Relaxed structures from a DFT study of Ruddlesden-Popper Sr2TiO4; (001) film clamped to the lattice of SrRuO3

They can include metastable forms, forms that only their symmetry keeps from distorting, and reference structures, such as a clean host or a free molecule. Many lattices were held, and may come from another functional. Learned potentials proposed many of the starting structures, and made any amorphous part.

A crystal, started in the Ruddlesden–Popper n = 1 structure (Sr2TiO4), relaxed in PBEsol while clamped as a (001) film:
{"group": "I4/mmm", "cell": {"a": 3.9, "c": 12.438}, "sites": [["O", "4c", 0, 0.5, 0], ["O", "4e", 0, 0, 0.1586], ["Sr", "4e", 0, 0, 0.3553], ["Ti", "2a", 0, 0, 0]]}

A crystal, started in the Ruddlesden–Popper n = 1 structure (Sr2TiO4), relaxed in r2SCAN+rVV10 while clamped as a (001) film:
{"group": "I4/mmm", "cell": {"a": 3.91, "c": 12.485}, "sites": [["O", "4c", 0, 0.5, 0], ["O", "4e", 0, 0, 0.1582], ["Sr", "4e", 0, 0, 0.3551], ["Ti", "2a", 0, 0, 0]]}

A crystal, started in the Ruddlesden–Popper n = 1 structure (Sr2TiO4), relaxed in LDA while clamped as a (001) film:
{"group": "I4/mmm", "cell": {"a": 3.864, "c": 12.316}, "sites": [["O", "4c", 0, 0.5, 0], ["O", "4e", 0, 0, 0.159], ["Sr", "4e", 0, 0, 0.3554], ["Ti", "2a", 0, 0, 0]]}
